Relaxed crystal structures

Mn2CN (P-4m2), relaxed in r2SCAN:
{"group": "P-4m2", "cell": {"a": 3.188, "c": 4.303}, "sites": [["Mn", "2g", 0, 0.5, 0.2569], ["C", "1a", 0, 0, 0], ["N", "1c", 0.5, 0.5, 0.5]]}

Mn4C3N (P-43m), relaxed in r2SCAN:
{"group": "P-43m", "cell": {"a": 4.385}, "sites": [["Mn", "4e", 0.2499, 0.2499, 0.2499], ["C", "3c", 0, 0.5, 0.5], ["N", "1a", 0, 0, 0]]}

Mn4C3N (P-6m2), relaxed in r2SCAN:
{"group": "P-6m2", "cell": {"a": 5.304, "c": 2.534}, "sites": [["Mn", "3k", 0.1657, 0.8343, 0.5], ["Mn", "1f", "2/3", "1/3", 0.5], ["C", "3j", 0.5002, 0.4998, 0], ["N", "1a", 0, 0, 0]]}

Mn2CN (P-6m2), relaxed in r2SCAN:
{"group": "P-6m2", "cell": {"a": 2.753, "c": 5.205}, "sites": [["Mn", "2h", "1/3", "2/3", 0.2514], ["C", "1a", 0, 0, 0], ["N", "1b", 0, 0, 0.5]]}

Mn3C2N (P-6m2), relaxed in r2SCAN:
{"group": "P-6m2", "cell": {"a": 2.726, "c": 7.711}, "sites": [["Mn", "2h", "1/3", "2/3", 0.1682], ["Mn", "1d", "1/3", "2/3", 0.5], ["C", "2g", 0, 0, 0.341], ["N", "1a", 0, 0, 0]]}

Mn4CN (P-6m2), relaxed in r2SCAN:
{"group": "P-6m2", "cell": {"a": 2.822, "c": 9.521}, "sites": [["Mn", "2i", "2/3", "1/3", 0.1306], ["Mn", "2h", "1/3", "2/3", 0.3681], ["C", "1c", "1/3", "2/3", 0], ["N", "1f", "2/3", "1/3", 0.5]]}
